Relaxed structures from a DFT study of interstitial H near the interface of Al2O3 on GaN(0001)

They can include metastable forms and reference structures, such as a clean host or a free molecule. Learned potentials proposed many of the starting structures, and made any amorphous part.

A periodic cell (Al52Ga75H5N75O79, charge -1), relaxed in r2SCAN:
286
Lattice="11.4785 0 0 -0.4415 11.47 0 -0.3313 -0.3754 23.6772" pbc="T T T"
N 7.86 5.494 0.036
N 0.794 10.083 0.036
N 8.737 2.455 0.105
N 2.523 4.001 0.066
N 10.95 4.78 0.12
N 6.537 0.17 0.228
N 0.332 1.686 0.185
N 4.748 6.26 0.172
N 1.682 7.059 0.249
N 6.964 8.553 0.152
N 3.909 9.361 0.188
N 10.043 7.832 0.29
N 9.155 10.893 0.271
Ga 5.156 1.481 0.67
Ga 2.155 2.192 0.696
Ga 7.35 3.736 0.674
Ga 4.307 4.462 0.746
Ga 2.545 10.622 0.743
Ga 8.297 0.73 0.847
Ga 10.47 3.006 0.77
Ga 1.223 5.238 0.794
Ga 9.573 6.002 0.802
Ga 6.556 6.748 0.775
Ga 3.48 7.57 0.816
Ga 0.339 8.354 0.835
Ga 5.67 9.827 0.829
Ga 10.965 11.335 0.794
Ga 8.685 9.088 0.882
N 5.178 1.444 2.658
N 2.101 2.205 2.665
N 10.491 2.975 2.718
N 7.387 3.732 2.669
N 4.297 4.492 2.706
N 1.218 5.265 2.734
N 9.602 6.019 2.749
N 6.524 6.79 2.731
N 2.531 10.622 2.704
N 10.944 11.377 2.734
N 8.279 0.695 2.771
N 3.429 7.563 2.75
N 0.344 8.333 2.767
N 8.716 9.097 2.802
N 5.643 9.857 2.762
Ga 3.422 0.939 3.335
Ga 5.631 3.219 3.331
Ga 6.5 0.189 3.37
Ga 0.342 1.7 3.361
Ga 8.714 2.487 3.373
Ga 2.538 3.979 3.358
Ga 10.931 4.753 3.386
Ga 7.831 5.501 3.365
Ga 4.754 6.275 3.358
Ga 1.664 7.044 3.391
Ga 10.046 7.808 3.393
Ga 6.951 8.572 3.41
Ga 3.861 9.358 3.369
Ga 0.784 10.116 3.405
Ga 9.169 10.889 3.403
N 6.502 0.188 5.315
N 3.407 0.941 5.287
N 0.325 1.698 5.313
N 8.717 2.475 5.322
N 5.628 3.232 5.286
N 2.524 3.99 5.31
N 10.924 4.758 5.333
N 7.832 5.521 5.313
N 4.745 6.295 5.308
N 1.649 7.044 5.333
N 10.041 7.816 5.338
N 6.956 8.593 5.348
N 3.852 9.357 5.314
N 0.764 10.112 5.345
N 9.165 10.89 5.344
Ga 5.166 1.456 5.942
Ga 4.299 4.504 5.927
Ga 11.365 -0.076 6.008
Ga 8.272 0.687 5.981
Ga 2.085 2.205 5.97
Ga 10.484 2.972 5.982
Ga 7.388 3.742 5.962
Ga 1.206 5.263 5.988
Ga 9.593 6.032 5.973
Ga 6.516 6.802 5.958
Ga 3.414 7.57 5.952
Ga 0.326 8.32 5.982
Ga 8.732 9.106 5.997
Ga 5.619 9.873 5.959
Ga 2.532 10.635 5.962
N 8.264 0.681 7.926
N 5.143 1.467 7.879
N 2.075 2.207 7.912
N 10.476 2.971 7.925
N 7.383 3.752 7.908
N 4.294 4.521 7.866
N 9.583 6.038 7.918
N 6.519 6.827 7.898
N 3.401 7.578 7.896
N 0.325 8.31 7.927
N 8.748 9.115 7.941
N 5.609 9.885 7.898
N 2.52 10.633 7.903
N -0.106 -0.088 7.957
N 1.192 5.266 7.951
Ga 6.471 0.213 8.546
Ga 5.607 3.24 8.515
Ga 2.547 3.982 8.535
Ga 4.745 6.309 8.49
Ga 6.962 8.633 8.53
Ga 3.844 9.367 8.539
Ga 3.393 0.94 8.571
Ga 0.312 1.69 8.65
Ga 8.708 2.462 8.561
Ga 10.877 4.757 8.587
Ga 7.82 5.54 8.565
Ga 1.652 7.058 8.583
Ga 10.042 7.806 8.598
Ga 0.77 10.09 8.559
Ga 9.171 10.91 8.669
N 5.596 3.261 10.449
N 4.752 6.333 10.411
N 6.371 0.263 10.471
N 3.351 0.932 10.524
N 8.688 2.476 10.497
N 2.59 3.997 10.484
N 7.786 5.554 10.527
N 10.038 7.784 10.549
N 6.953 8.672 10.458
N 3.826 9.373 10.475
N 0.857 9.943 10.514
N 0.308 1.75 10.559
N 10.841 4.792 10.555
N 1.671 7.033 10.564
N 9.105 10.928 10.598
H 0.148 10.611 10.806
Ga 1.199 5.213 11.002
Ga 2.041 2.217 11.13
Ga 10.448 2.952 11.142
Ga 7.359 3.743 11.062
Ga 4.343 4.574 11.068
Ga 6.478 6.886 11.065
Ga 3.459 7.593 11.095
Ga 8.748 9.148 11.113
Ga 5.598 9.935 11.063
Ga 8.149 0.697 11.197
Ga 5.069 1.54 11.181
Ga 2.535 10.624 11.207
Ga 9.512 6.045 11.281
Ga 0.303 8.224 11.288
Ga 10.668 0.291 12.308
H 7.811 0.675 12.703
O 1.177 4.997 12.841
O 6.541 7.379 12.84
O 7.3 3.409 12.893
O 4.786 4.802 12.906
O 3.859 7.519 12.902
O 9.059 8.936 12.944
O 5.312 10.006 12.882
O 4.673 1.999 12.991
O 1.843 2.408 12.975
O 10.396 3.201 13.083
O -0.095 10.393 13.101
O 2.584 10.784 13.08
O 9.011 6.139 13.153
O 0.203 7.737 13.155
Al 8.098 7.659 13.651
Al 5.614 3.346 13.759
Al 0.585 3.542 13.757
Al 5.279 8.407 13.807
Al 8.752 2.952 13.875
Al 4.052 6.074 13.917
Al 0.888 6.329 13.941
Al 4.159 10.925 13.978
Al 10.59 9.069 14.117
Al 1.18 10.936 14.323
Al 2.985 2.306 14.353
O 8.666 1.38 14.744
O 2.465 6.172 14.779
O -0.24 5.26 14.875
Al 9.383 5.749 14.914
O 6.976 8.625 14.853
O 5.618 0.478 14.99
O 4.138 3.601 14.982
O 4.264 9.437 14.996
O 5.085 6.869 15.084
O 9.676 7.623 15.134
Al 10.23 0.53 15.201
O 0.554 0.644 15.188
O 3.189 0.669 15.161
O 6.649 3.005 15.243
O 8.971 4.053 15.192
O 9.486 10.253 15.203
O 1.454 3.056 15.281
O 0.78 9.435 15.278
Al 7.075 1.201 15.58
O 7.551 5.973 15.7
Al 7.999 9.661 15.914
Al 6.515 7.346 16.136
Al 7.472 4.24 16.291
Al 4.563 0.837 16.484
Al 2.501 6.49 16.508
O 7.264 11.087 16.538
Al 0.727 1.963 16.57
O 10.407 1.545 16.682
Al 4.351 3.937 16.707
Al -0.096 5.154 16.664
Al 4.116 9.175 16.684
O 0.791 6.654 16.874
O 2.702 8.175 16.915
Al 0.984 8.861 16.92
O 9.774 5.842 17
Al 9.596 7.619 17.049
O 7.976 8.313 17.09
O 6.189 1.45 17.207
O 3.845 2.343 17.271
O 5.921 4.521 17.371
O 3.217 5.174 17.425
O 5.371 8.074 17.376
O 0.147 3.626 17.482
O 10.754 8.883 17.469
O 4.025 10.764 17.483
O 8.534 3.814 17.768
Al 9.59 2.434 17.936
Al 7.172 0.347 18.054
O 1.56 1.377 18.102
O 1.562 9.782 18.474
O 8.555 1.155 18.678
Al 9.074 5.342 18.709
Al 3.291 2.288 18.942
O 9.683 7.209 19.051
Al 5.086 7.674 19.076
Al 10.288 9.307 19.136
Al 1.563 -0.065 19.166
Al 5.892 4.625 19.189
Al 0.334 3.475 19.35
O 5.941 10.803 19.264
O -0.606 11.023 19.296
O 10.593 2.199 19.42
O 2.158 3.652 19.386
Al 2.94 5.301 19.381
O 4.652 6.007 19.417
O 8.706 10.124 19.392
Al 4.127 10.653 19.377
O 10.723 4.955 19.456
O 1.674 6.623 19.466
O 3.774 8.814 19.468
O 3.407 0.581 19.606
Al 9.892 0.512 19.661
O 4.809 3.26 19.669
O 7.536 5.191 19.706
Al 1.964 8.428 19.67
Al -0.2 6.662 19.843
O 6.514 8.087 19.95
Al 7.132 9.678 19.869
O 0.122 8.49 20.107
O 1.594 -0.307 21.13
O 6.734 2.077 21.335
O 0.531 3.602 21.305
O 3.05 5.13 21.307
O 4 10.623 21.343
O 9.337 0.644 21.393
Al 5.237 2.93 21.544
O 5.806 4.763 21.534
O 2.053 8.63 21.488
O 3.412 2.27 21.559
O 8.964 3.849 21.575
Al 7.601 5.125 21.647
O 10.786 6.306 21.576
O 7.245 9.758 21.642
Al 3.167 0.446 21.675
O 8.023 6.912 21.731
O 10.029 9.261 21.745
Al 2.235 3.627 21.846
O 4.841 7.631 21.751
Al 0.485 9.578 21.769
Al 8.346 2.131 21.898
Al 10.611 4.504 21.915
Al 6.638 8.066 21.894
Al 4.482 5.887 21.99
Al 3.679 8.998 22.011
Al 9.629 7.523 22.143
Al 8.771 10.485 22.127
H -0.022 1.292 22.841
H 6.238 -0.238 22.885
H 1.348 6.714 22.906
N 5.259 2.861 23.645
N 3.088 0.505 23.651

A periodic cell (Al52Ga75H5N75O79, charge +1), relaxed in r2SCAN:
286
Lattice="11.4785 0 0 -0.4415 11.47 0 -0.3313 -0.3754 23.6772" pbc="T T T"
N 7.875 5.502 0.04
N 0.801 10.094 0.037
N 8.753 2.463 0.115
N 2.537 4.008 0.074
N 10.966 4.788 0.13
N 6.973 8.558 0.149
N 6.551 0.179 0.229
N 0.346 1.692 0.19
N 4.758 6.27 0.169
N 1.694 7.067 0.25
N 3.915 9.372 0.189
N 10.056 7.837 0.288
N 9.164 10.893 0.283
Ga 5.171 1.488 0.67
Ga 2.167 2.198 0.699
Ga 7.37 3.745 0.678
Ga 4.323 4.473 0.747
Ga 2.554 10.634 0.74
Ga 10.487 3.012 0.773
Ga 1.238 5.248 0.799
Ga 9.588 6.011 0.803
Ga 6.568 6.755 0.77
Ga 3.492 7.58 0.816
Ga 0.352 8.363 0.831
Ga 5.682 9.834 0.822
Ga 10.974 11.343 0.797
Ga 8.311 0.737 0.851
Ga 8.695 9.088 0.883
N 5.199 1.451 2.66
N 2.123 2.209 2.669
N 10.514 2.981 2.724
N 7.41 3.74 2.676
N 4.322 4.497 2.707
N 1.241 5.272 2.742
N 6.548 6.797 2.731
N 2.551 10.632 2.704
N 10.964 11.383 2.741
N 8.301 0.701 2.779
N 9.626 6.027 2.752
N 3.451 7.571 2.754
N 0.367 8.339 2.767
N 8.737 9.1 2.807
N 5.664 9.864 2.759
Ga 3.446 0.945 3.334
Ga 5.655 3.224 3.327
Ga 2.564 3.983 3.347
Ga 4.78 6.28 3.345
Ga 6.52 0.195 3.362
Ga 0.365 1.706 3.355
Ga 8.738 2.494 3.367
Ga 10.951 4.76 3.38
Ga 7.857 5.51 3.361
Ga 1.686 7.053 3.386
Ga 10.071 7.813 3.388
Ga 6.971 8.578 3.403
Ga 3.884 9.369 3.358
Ga 0.807 10.121 3.397
Ga 9.191 10.892 3.398
N 6.531 0.194 5.313
N 3.439 0.944 5.296
N 0.358 1.704 5.317
N 8.75 2.482 5.326
N 5.66 3.235 5.29
N 2.559 3.987 5.305
N 10.948 4.763 5.336
N 7.871 5.531 5.318
N 4.783 6.295 5.299
N 1.681 7.05 5.34
N 10.078 7.822 5.342
N 3.884 9.371 5.311
N 0.796 10.115 5.346
N 6.984 8.6 5.351
N 9.195 10.89 5.351
Ga 5.2 1.46 5.939
Ga 7.42 3.753 5.948
Ga 4.332 4.508 5.912
Ga 6.55 6.806 5.945
Ga 3.463 7.578 5.915
Ga 5.65 9.883 5.949
Ga -0.077 -0.074 5.986
Ga 8.298 0.694 5.955
Ga 2.119 2.208 5.957
Ga 10.517 2.977 5.967
Ga 1.238 5.255 5.953
Ga 9.629 6.046 5.975
Ga 0.358 8.33 5.978
Ga 8.762 9.101 5.98
Ga 2.56 10.638 5.96
N 8.298 0.689 7.914
N 5.186 1.467 7.89
N 2.111 2.206 7.923
N 10.523 2.975 7.934
N 7.428 3.765 7.904
N 4.329 4.523 7.861
N 1.231 5.243 7.922
N 9.633 6.064 7.941
N 6.565 6.829 7.895
N 3.473 7.585 7.863
N 0.381 8.309 7.947
N 8.787 9.101 7.942
N 5.646 9.899 7.902
N 2.545 10.637 7.915
N -0.066 -0.085 7.952
Ga 6.517 0.22 8.549
Ga 8.742 2.473 8.532
Ga 5.649 3.249 8.497
Ga 2.59 3.981 8.52
Ga 4.797 6.306 8.472
Ga 1.734 7.026 8.454
Ga 6.988 8.633 8.507
Ga 3.878 9.374 8.518
Ga 3.436 0.94 8.565
Ga 0.357 1.696 8.59
Ga 10.918 4.771 8.566
Ga 7.868 5.551 8.56
Ga 10.106 7.827 8.634
Ga 0.806 10.086 8.592
Ga 9.192 10.898 8.564
N 5.639 3.274 10.428
N 4.804 6.327 10.399
N 1.837 6.924 10.445
N 6.956 8.69 10.447
N 6.479 0.273 10.504
N 3.406 0.939 10.525
N 8.735 2.484 10.472
N 2.615 3.982 10.486
N 10.877 4.79 10.55
N 7.846 5.569 10.53
N 3.845 9.392 10.466
N 9.195 10.917 10.525
N 0.342 1.706 10.6
H 1.093 7.596 10.586
N 10.089 7.849 10.623
N 0.798 10.088 10.56
Ga 7.395 3.755 11.049
Ga 1.225 5.182 11.004
Ga 10.455 2.981 11.133
Ga 4.384 4.571 11.062
Ga 6.522 6.88 11.063
Ga 3.551 7.607 11.078
Ga 8.687 9.159 11.119
Ga 5.612 9.955 11.064
Ga -0.095 -0.078 11.2
Ga 8.261 0.714 11.174
Ga 5.143 1.547 11.168
Ga 2.14 2.23 11.178
Ga 2.546 10.637 11.191
Ga 9.559 6.075 11.306
Ga -0.062 8.792 11.725
H 8.313 0.629 12.704
O 1.094 5.015 12.834
O 6.556 7.391 12.83
O 4.745 1.95 12.947
O 7.294 3.373 12.867
O 4.757 4.782 12.912
O 3.855 7.514 12.888
O 5.306 10.009 12.881
O 1.831 2.443 13.005
O 9.059 8.936 12.952
O -0.248 10.445 12.97
O 10.374 3.005 13.068
O 2.526 10.812 13.083
O 9.032 6.139 13.164
O 0.199 7.819 13.299
Al 5.586 3.315 13.748
Al 8.097 7.649 13.679
Al 0.503 3.552 13.779
Al 5.273 8.392 13.815
Al 8.701 2.907 13.881
Al 4.021 6.068 13.913
Al 0.843 6.326 13.978
Al 4.135 10.902 13.954
Al 10.499 9.124 14.275
Al 1.124 11.086 14.304
Al 2.862 2.366 14.472
O 8.608 1.327 14.733
O -0.291 5.201 14.847
O 2.435 6.169 14.772
Al 9.339 5.73 14.944
O 6.945 8.616 14.864
O 5.495 0.488 15.019
O 0.343 0.757 14.999
O 4.11 3.573 14.996
O 4.231 9.425 14.979
O 5.069 6.86 15.057
O 3.011 0.71 15.204
O 6.637 2.983 15.222
O 8.96 4.012 15.183
O 9.642 7.635 15.154
Al 10.094 0.509 15.338
O 1.368 3.091 15.321
O 0.656 9.624 15.277
O 9.394 10.248 15.252
Al 6.989 1.182 15.597
O 7.521 5.947 15.643
Al 7.91 9.636 15.979
Al 6.478 7.307 16.137
Al 7.45 4.219 16.289
Al 4.469 0.842 16.522
Al 2.424 6.493 16.516
Al 0.628 1.952 16.583
O 7.211 11.1 16.561
Al 4.327 3.952 16.725
Al -0.16 5.073 16.657
Al 4.059 9.163 16.673
O 10.333 1.455 16.783
O 2.581 8.218 16.838
O 0.736 6.527 16.876
Al 0.958 9.064 16.927
O 9.718 5.819 16.959
Al 9.586 7.602 17.089
O 7.934 8.261 17.104
O 6.127 1.454 17.216
O 3.797 2.367 17.309
O 5.912 4.529 17.361
O 3.216 5.207 17.417
O 5.309 8.049 17.352
O 0.017 3.546 17.489
O 10.739 8.902 17.462
O 3.965 10.754 17.469
O 8.504 3.808 17.768
O 1.465 1.299 18.014
Al 9.578 2.452 18.001
Al 7.131 0.386 18.089
O 1.547 9.832 18.488
O 8.509 1.184 18.731
Al 9.061 5.337 18.706
Al 3.392 2.342 19.034
O 9.68 7.2 19.009
Al 5.067 7.678 19.074
Al 1.527 -0.024 19.181
Al 5.905 4.648 19.193
Al 10.266 9.316 19.151
O 2.155 3.647 19.349
O 8.67 10.125 19.35
O 5.897 10.808 19.259
O -0.633 11.016 19.341
Al 0.325 3.461 19.374
O 10.726 4.955 19.417
Al 2.926 5.316 19.376
O 4.65 6.006 19.416
O 3.74 8.81 19.429
Al 4.082 10.652 19.37
O 10.577 2.191 19.479
O 1.671 6.633 19.452
O 3.383 0.61 19.588
Al 9.861 0.506 19.681
O 4.858 3.27 19.683
O 7.54 5.203 19.707
Al 1.939 8.437 19.668
Al -0.199 6.657 19.82
O 6.497 8.101 19.937
Al 7.104 9.697 19.871
O 0.108 8.484 20.085
O 1.586 -0.279 21.136
O 0.542 3.625 21.302
O 3.051 5.134 21.296
O 3.973 10.625 21.32
O 9.325 0.635 21.411
O 6.745 2.079 21.351
O 3.419 2.29 21.531
O 5.814 4.779 21.543
O 2.037 8.647 21.48
Al 5.266 2.946 21.582
O 8.972 3.858 21.578
O 10.777 6.304 21.553
O 7.239 9.765 21.639
Al 3.163 0.46 21.68
Al 7.611 5.135 21.658
O 8.024 6.924 21.723
O 4.831 7.644 21.741
O 10.025 9.266 21.73
Al 0.478 9.601 21.771
Al 8.358 2.136 21.906
Al 2.24 3.642 21.864
Al 10.616 4.511 21.93
Al 6.635 8.072 21.89
Al 4.482 5.899 21.986
Al 3.666 9.006 22.012
Al 9.633 7.526 22.14
Al 8.765 10.482 22.143
H -0.009 1.295 22.846
H 6.259 -0.224 22.885
H 1.361 6.721 22.907
N 3.102 0.519 23.648
N 5.273 2.871 23.65

A periodic cell (Al52Ga75H5N75O79, charge +1), relaxed in r2SCAN:
286
Lattice="11.4785 0 0 -0.4415 11.47 0 -0.3313 -0.3754 23.6772" pbc="T T T"
N 7.864 5.499 0.039
N 0.796 10.09 0.037
N 8.743 2.46 0.109
N 2.527 4.007 0.08
N 10.956 4.788 0.125
N 6.543 0.174 0.232
N 0.339 1.689 0.19
N 4.751 6.266 0.169
N 6.966 8.556 0.152
N 3.908 9.367 0.191
N 1.688 7.064 0.252
N 10.048 7.834 0.292
N 9.158 10.89 0.285
Ga 5.163 1.486 0.667
Ga 2.161 2.196 0.698
Ga 7.358 3.74 0.67
Ga 4.314 4.469 0.747
Ga 2.547 10.629 0.742
Ga 8.305 0.735 0.847
Ga 10.478 3.011 0.765
Ga 1.227 5.245 0.798
Ga 9.579 6.006 0.8
Ga 6.559 6.751 0.767
Ga 3.485 7.574 0.816
Ga 0.346 8.359 0.829
Ga 5.673 9.83 0.824
Ga 10.969 11.339 0.794
Ga 8.688 9.085 0.882
N 5.19 1.444 2.661
N 2.117 2.203 2.672
N 10.509 2.973 2.719
N 7.402 3.729 2.673
N 4.312 4.489 2.712
N 1.233 5.264 2.743
N 6.537 6.786 2.73
N 2.546 10.623 2.711
N 10.96 11.376 2.74
N 8.296 0.694 2.776
N 9.619 6.016 2.753
N 3.443 7.563 2.758
N 0.361 8.331 2.767
N 8.732 9.091 2.807
N 5.656 9.856 2.765
Ga 3.438 0.939 3.333
Ga 5.647 3.216 3.325
Ga 4.77 6.27 3.347
Ga 6.515 0.191 3.355
Ga 0.359 1.699 3.353
Ga 8.734 2.487 3.363
Ga 2.554 3.976 3.354
Ga 10.948 4.749 3.381
Ga 7.847 5.497 3.354
Ga 1.677 7.043 3.385
Ga 10.066 7.802 3.384
Ga 6.967 8.565 3.393
Ga 3.875 9.358 3.364
Ga 0.8 10.113 3.395
Ga 9.186 10.885 3.391
N 6.529 0.186 5.31
N 3.43 0.936 5.3
N 0.355 1.691 5.317
N 8.75 2.469 5.324
N 5.652 3.221 5.292
N 2.547 3.98 5.319
N 10.95 4.745 5.339
N 7.858 5.512 5.311
N 4.77 6.282 5.307
N 1.67 7.037 5.34
N 10.074 7.803 5.339
N 6.983 8.579 5.341
N 3.878 9.354 5.33
N 0.791 10.103 5.346
N 9.193 10.878 5.345
Ga 5.192 1.447 5.937
Ga 7.416 3.734 5.944
Ga 4.322 4.492 5.917
Ga 6.541 6.787 5.939
Ga 3.44 7.55 5.925
Ga 5.663 9.871 5.915
Ga -0.081 -0.084 5.984
Ga 8.301 0.683 5.95
Ga 2.11 2.199 5.969
Ga 10.517 2.96 5.974
Ga 1.23 5.254 5.979
Ga 9.62 6.02 5.959
Ga 0.353 8.317 5.981
Ga 8.761 9.087 5.964
Ga 2.548 10.634 5.953
N -0.065 -0.097 7.948
N 8.306 0.667 7.91
N 5.179 1.444 7.891
N 2.104 2.192 7.938
N 10.527 2.947 7.941
N 7.423 3.733 7.899
N 4.32 4.504 7.868
N 9.617 6.017 7.914
N 6.55 6.805 7.891
N 3.441 7.563 7.892
N 0.361 8.311 7.944
N 8.782 9.084 7.923
N 5.683 9.885 7.881
N 2.553 10.62 7.924
N 1.225 5.253 7.957
Ga 3.933 9.36 8.371
Ga 6.527 0.213 8.53
Ga 8.747 2.449 8.537
Ga 5.644 3.229 8.493
Ga 2.577 3.972 8.537
Ga 4.782 6.285 8.48
Ga 7.003 8.598 8.495
Ga 3.43 0.93 8.582
Ga 0.355 1.668 8.629
Ga 10.909 4.743 8.575
Ga 7.855 5.519 8.551
Ga 1.682 7.042 8.563
Ga 10.078 7.78 8.582
Ga 0.79 10.086 8.601
Ga 9.202 10.876 8.57
H 2.773 9.155 10.022
N 5.642 3.241 10.421
N 4.794 6.296 10.407
N 6.968 8.652 10.434
N 6.467 0.236 10.481
N 3.398 0.944 10.549
N 8.739 2.438 10.48
N 2.601 3.98 10.503
N 7.821 5.527 10.517
N 10.07 7.749 10.54
N 3.688 9.312 10.467
N 9.21 10.878 10.521
N 0.347 1.631 10.632
N 10.87 4.736 10.552
N 1.693 7.022 10.56
N 0.81 10.022 10.585
Ga 7.399 3.714 11.049
Ga 1.211 5.207 11.005
Ga 10.473 2.923 11.145
Ga 4.385 4.53 11.067
Ga 6.518 6.844 11.077
Ga 3.486 7.463 11.149
Ga 8.777 9.101 11.092
Ga 5.706 9.938 11.066
Ga 8.28 0.664 11.174
Ga 5.153 1.527 11.172
Ga 2.113 2.237 11.217
Ga 9.537 6.014 11.283
Ga 0.332 8.232 11.271
Ga 2.467 10.725 11.306
Ga -0.529 11.274 11.306
H 8.245 0.555 12.705
O 1.1 5.04 12.838
O 6.579 7.389 12.828
O 5.24 9.944 12.817
O 4.816 1.922 12.944
O 7.323 3.365 12.871
O 4.788 4.764 12.901
O 3.864 7.449 12.924
O 9.065 8.964 12.918
O 1.839 2.47 13.057
O 10.392 3.008 13.079
O 9.03 6.132 13.134
O -0.249 10.714 13.094
O 2.54 10.852 13.145
O 0.227 7.86 13.169
Al 5.613 3.305 13.74
Al 8.137 7.672 13.672
Al 0.496 3.607 13.801
Al 5.276 8.339 13.82
Al 8.729 2.91 13.888
Al 4.022 5.996 13.963
Al 0.836 6.383 13.952
Al 4.163 10.886 13.956
Al 10.559 9.205 14.084
Al 1.106 11.161 14.343
Al 2.82 2.43 14.562
O 8.639 1.333 14.736
O -0.295 5.235 14.828
O 2.416 6.182 14.783
O 6.949 8.625 14.848
Al 9.335 5.739 14.923
O 5.532 0.461 15.012
O 4.1 3.652 14.988
O 4.258 9.408 14.971
O 5.084 6.836 15.068
O 9.643 7.635 15.098
O 0.392 0.803 15.18
O 3.03 0.772 15.24
O 6.634 2.983 15.229
O 8.97 4.018 15.188
O 0.696 9.638 15.242
O 9.427 10.252 15.211
Al 10.12 0.509 15.381
O 1.338 3.162 15.371
Al 7.017 1.178 15.594
O 7.526 5.947 15.637
Al 7.948 9.643 15.944
Al 6.499 7.317 16.136
Al 7.453 4.229 16.292
Al 4.492 0.849 16.509
Al 2.405 6.502 16.527
Al 0.602 1.986 16.649
Al -0.167 5.073 16.64
O 7.255 11.105 16.56
Al 4.34 3.986 16.732
Al 4.065 9.162 16.669
O 10.301 1.453 16.848
O 2.577 8.229 16.839
O 0.725 6.518 16.9
Al 0.965 9.108 16.9
O 9.718 5.832 16.952
Al 9.616 7.618 17.032
O 7.959 8.27 17.077
O 6.139 1.444 17.206
O 3.809 2.387 17.273
O 5.32 8.055 17.35
O 5.919 4.545 17.369
O 3.219 5.226 17.423
O 10.753 8.92 17.436
O -0.019 3.563 17.514
O 3.97 10.759 17.456
O 8.492 3.831 17.775
Al 9.541 2.469 18.042
Al 7.139 0.376 18.085
O 1.499 1.398 18.113
O 1.549 9.864 18.477
Al 9.052 5.37 18.701
O 8.479 1.199 18.773
Al 3.298 2.332 18.969
O 9.69 7.228 18.997
Al 5.067 7.684 19.069
Al 10.263 9.318 19.123
Al 1.525 -0.012 19.209
Al 5.888 4.648 19.205
O 5.897 10.8 19.251
O -0.637 11.031 19.315
Al 0.303 3.478 19.392
O 2.129 3.683 19.35
O 10.701 4.97 19.445
Al 2.921 5.327 19.384
O 4.642 6.018 19.427
O 3.739 8.819 19.42
O 8.671 10.132 19.351
Al 4.083 10.66 19.363
O 10.554 2.206 19.508
O 1.669 6.65 19.457
O 3.39 0.613 19.594
Al 9.854 0.51 19.685
O 4.804 3.278 19.666
O 7.53 5.217 19.708
Al 1.937 8.453 19.654
Al -0.201 6.674 19.817
O 6.495 8.101 19.938
Al 7.105 9.696 19.871
O 0.108 8.509 20.077
O 1.578 -0.273 21.139
O 6.729 2.089 21.342
O 0.532 3.63 21.313
O 3.039 5.141 21.306
O 3.972 10.627 21.324
O 9.32 0.633 21.417
O 5.802 4.775 21.53
O 2.035 8.655 21.474
O 3.403 2.291 21.552
Al 5.237 2.942 21.554
O 8.96 3.862 21.581
O 10.781 6.323 21.558
O 7.235 9.765 21.64
Al 3.162 0.463 21.679
Al 7.601 5.136 21.651
O 8.019 6.925 21.728
O 4.827 7.647 21.744
O 10.022 9.268 21.739
Al 0.472 9.598 21.766
Al 8.345 2.137 21.897
Al 2.231 3.646 21.868
Al 10.604 4.524 21.92
Al 6.629 8.073 21.889
Al 4.475 5.9 21.982
Al 3.661 9.008 22.013
Al 9.627 7.53 22.143
Al 8.761 10.482 22.144
H -0.014 1.292 22.845
H 6.25 -0.231 22.888
H 1.354 6.715 22.909
N 5.262 2.867 23.649
N 3.094 0.513 23.653
